Relaxed structures: Fm-3m Ag(100) on Cmmm Nb5B6(010)

5 cells of Ag(100) on 4 of Nb5B6(010), with [031] along [100]; the film is strained by +2.2% and −2.4% in the plane and +0.3% along its normal. The learned potential PET-MAD placed the film on the substrate, for up to three pairs of terminations. DFT then relaxed up to 6 Å on each side of the interface, with the rest of the substrate held and the rest of the film rigid, and the same atoms of each slab alone.

The interface (Ag30B48Nb40), relaxed in r2SCAN+rVV10:
118
Lattice="6.3034 0 0 0 6.5985 0 0 0 48" pbc="T T F"
Nb 1.574 3.298 7.278
Nb 4.726 3.298 7.278
Nb 1.574 6.598 7.278
Nb 4.726 6.598 7.278
B 3.15 1.646 7.981
B 6.301 1.646 7.981
B 3.15 4.945 7.981
B 6.301 4.945 7.981
B 1.573 1.648 8.922
B 4.725 1.648 8.922
B 1.573 4.947 8.922
B 4.725 4.947 8.922
Nb 3.148 3.298 9.822
Nb 6.3 3.298 9.822
Nb 3.148 6.597 9.822
Nb 6.3 6.597 9.822
B 1.573 1.649 10.723
B 4.724 1.649 10.723
B 1.573 4.948 10.723
B 4.724 4.948 10.723
B 3.15 1.65 11.676
B 6.302 1.65 11.676
B 3.15 4.949 11.676
B 6.302 4.949 11.676
Nb 1.576 0 12.409
Nb 4.728 0 12.409
Nb 1.576 3.299 12.409
Nb 4.728 3.299 12.409
Nb 0 1.65 14.231
Nb 3.152 1.65 14.231
Nb 0 4.949 14.231
Nb 3.152 4.949 14.231
B 1.576 0 14.981
B 4.728 0 14.981
B 1.576 3.299 14.981
B 4.728 3.299 14.981
B 0 0 16.016
B 3.152 0 16.016
B 0 3.299 16.016
B 3.152 3.299 16.016
Nb 1.576 1.65 16.766
Nb 4.728 1.65 16.766
Nb 1.576 4.949 16.766
Nb 4.728 4.949 16.766
Nb 0 0 18.588
Nb 3.152 0 18.588
Nb 0 3.299 18.588
Nb 3.152 3.299 18.588
B 1.576 1.65 19.325
B 4.728 1.65 19.325
B 1.576 4.949 19.325
B 4.728 4.949 19.325
B 0 1.65 20.286
B 3.152 1.65 20.286
B 0 4.949 20.286
B 3.152 4.949 20.286
Nb 1.576 0 21.188
Nb 4.728 0 21.188
Nb 1.576 3.299 21.188
Nb 4.728 3.299 21.188
B 0 1.65 22.09
B 3.152 1.65 22.09
B 0 4.949 22.09
B 3.152 4.949 22.09
B 1.576 1.65 23.051
B 4.728 1.65 23.051
B 1.576 4.949 23.051
B 4.728 4.949 23.051
Nb 6.303 0 23.775
Nb 3.152 3.299 23.772
Nb 6.303 3.299 23.774
Nb 3.153 6.597 23.774
Nb 1.584 1.653 25.615
Nb 4.736 1.655 25.631
Nb 1.572 4.946 25.615
Nb 4.72 4.942 25.633
B 0.002 0.012 26.395
B 3.155 3.286 26.43
B 6.301 3.313 26.424
B 3.154 6.584 26.404
B 1.579 0.002 27.332
B 1.574 3.299 27.334
B 4.731 6.596 27.337
B 4.728 3.297 27.367
Nb 3.165 1.599 28.179
Nb 0.072 1.664 28.159
Nb 3.071 4.928 28.184
Nb 6.3 4.999 28.167
Ag 4.766 3.381 30.238
Ag 2.097 2.199 30.621
Ag 3.53 6.207 30.609
Ag 6.019 0.69 30.685
Ag 1.092 4.78 30.663
Ag 4.113 1.527 32.608
Ag 0.287 2.811 32.623
Ag 2.939 4.103 32.613
Ag 5.398 5.378 32.626
Ag 1.632 0.164 32.66
Ag 6.017 0.808 34.641
Ag 0.998 4.771 34.647
Ag 2.229 2.148 34.65
Ag 4.764 3.45 34.694
Ag 3.517 6.101 34.653
Ag 1.614 0.156 36.693
Ag 4.135 1.476 36.693
Ag 0.353 2.795 36.693
Ag 2.875 4.115 36.693
Ag 5.396 5.435 36.693
Ag 6.021 0.812 38.745
Ag 2.239 2.132 38.745
Ag 4.76 3.451 38.745
Ag 0.978 4.771 38.745
Ag 3.499 6.091 38.745
Ag 1.607 0.153 40.757
Ag 4.128 1.473 40.757
Ag 0.346 2.793 40.757
Ag 2.868 4.112 40.757
Ag 5.389 5.432 40.757

The strained slab of Fm-3m Ag(100) alone (Ag30), relaxed in r2SCAN+rVV10:
30
Lattice="6.3034 0 0 0 6.5985 0 0 0 24" pbc="T T F"
Ag 6.027 0.813 6.913
Ag 2.245 2.133 6.913
Ag 4.767 3.453 6.913
Ag 0.985 4.772 6.913
Ag 3.506 6.092 6.913
Ag 1.616 0.152 8.925
Ag 4.138 1.472 8.925
Ag 0.356 2.792 8.925
Ag 2.877 4.112 8.925
Ag 5.399 5.431 8.925
Ag 6.031 0.812 10.977
Ag 2.249 2.132 10.977
Ag 4.77 3.451 10.977
Ag 0.988 4.771 10.977
Ag 3.509 6.091 10.977
Ag 1.62 0.153 13.023
Ag 4.142 1.473 13.023
Ag 0.36 2.792 13.023
Ag 2.881 4.112 13.023
Ag 5.402 5.431 13.023
Ag 6.027 0.809 15.076
Ag 2.245 2.128 15.076
Ag 4.766 3.448 15.076
Ag 0.984 4.768 15.076
Ag 3.506 6.088 15.076
Ag 1.613 0.15 17.087
Ag 4.135 1.47 17.087
Ag 0.353 2.79 17.087
Ag 2.874 4.109 17.087
Ag 5.395 5.429 17.087

The interface (Ag30B48Nb40), relaxed in r2SCAN+rVV10:
118
Lattice="6.3034 0 0 0 6.5985 0 0 0 48" pbc="T T F"
Nb 3.15 1.648 7.287
Nb 6.301 1.648 7.287
Nb 3.15 4.948 7.287
Nb 6.301 4.948 7.287
B 1.574 3.294 8.025
B 4.726 3.294 8.025
B 1.574 6.593 8.025
B 4.726 6.593 8.025
B 3.151 3.297 9.008
B 6.302 3.297 9.008
B 3.151 6.597 9.008
B 6.302 6.597 9.008
Nb 1.577 1.647 9.765
Nb 4.729 1.647 9.765
Nb 1.577 4.946 9.765
Nb 4.729 4.946 9.765
Nb 0 0.001 11.59
Nb 3.152 0.001 11.59
Nb 0 3.3 11.59
Nb 3.152 3.3 11.59
B 1.576 1.65 12.32
B 4.728 1.65 12.32
B 1.576 4.949 12.32
B 4.728 4.949 12.32
B 0 1.65 13.281
B 3.152 1.65 13.281
B 0 4.949 13.281
B 3.152 4.949 13.281
Nb 1.576 0 14.183
Nb 4.728 0 14.183
Nb 1.576 3.299 14.183
Nb 4.728 3.299 14.183
B 0 1.65 15.085
B 3.152 1.65 15.085
B 0 4.949 15.085
B 3.152 4.949 15.085
B 1.576 1.65 16.046
B 4.728 1.65 16.046
B 1.576 4.949 16.046
B 4.728 4.949 16.046
Nb 0 0 16.783
Nb 3.152 0 16.783
Nb 0 3.299 16.783
Nb 3.152 3.299 16.783
Nb 1.576 1.65 18.605
Nb 4.728 1.65 18.605
Nb 1.576 4.949 18.605
Nb 4.728 4.949 18.605
B 0 0 19.355
B 3.152 0 19.355
B 0 3.299 19.355
B 3.152 3.299 19.355
B 1.576 0 20.39
B 4.728 0 20.39
B 1.576 3.299 20.39
B 4.728 3.299 20.39
Nb 0 1.65 21.14
Nb 3.152 1.65 21.14
Nb 0 4.949 21.14
Nb 3.152 4.949 21.14
Nb 1.576 0 22.962
Nb 4.728 0 22.962
Nb 1.576 3.299 22.962
Nb 4.728 3.299 22.962
B 0 1.65 23.697
B 3.152 1.649 23.702
B 0.001 4.949 23.7
B 3.151 4.949 23.701
B 1.577 1.648 24.656
B 4.728 1.651 24.656
B 1.577 4.948 24.662
B 4.727 4.949 24.661
Nb 0.005 3.304 25.558
Nb 3.155 3.303 25.561
Nb 3.148 6.593 25.563
Nb 6.301 6.595 25.556
B 1.578 1.633 26.484
B 4.728 1.664 26.48
B 1.578 4.936 26.516
B 4.726 4.961 26.508
B 3.153 1.645 27.368
B 0.001 1.653 27.37
B 0 4.95 27.382
B 3.152 4.946 27.398
Nb 4.723 0.047 28.154
Nb 1.594 3.246 28.17
Nb 4.765 3.307 28.153
Nb 1.528 6.592 28.172
Ag 3.135 5.031 30.258
Ag 1.831 1.249 30.63
Ag 0.447 3.835 30.609
Ag 4.342 2.314 30.667
Ag 5.723 6.405 30.684
Ag 3.723 0.414 32.627
Ag 2.45 3.164 32.609
Ag 4.93 4.435 32.623
Ag 1.27 5.737 32.62
Ag 6.253 1.809 32.665
Ag 4.345 2.44 34.648
Ag 5.63 6.405 34.643
Ag 1.843 1.14 34.653
Ag 0.562 3.784 34.653
Ag 3.098 5.085 34.693
Ag 3.726 0.471 36.692
Ag 6.247 1.791 36.692
Ag 2.465 3.111 36.692
Ag 4.987 4.43 36.692
Ag 1.205 5.75 36.692
Ag 1.829 1.127 38.745
Ag 4.351 2.447 38.745
Ag 0.569 3.767 38.745
Ag 3.09 5.086 38.745
Ag 5.612 6.406 38.745
Ag 3.719 0.469 40.757
Ag 6.24 1.788 40.757
Ag 2.458 3.108 40.757
Ag 4.98 4.428 40.757
Ag 1.198 5.747 40.757
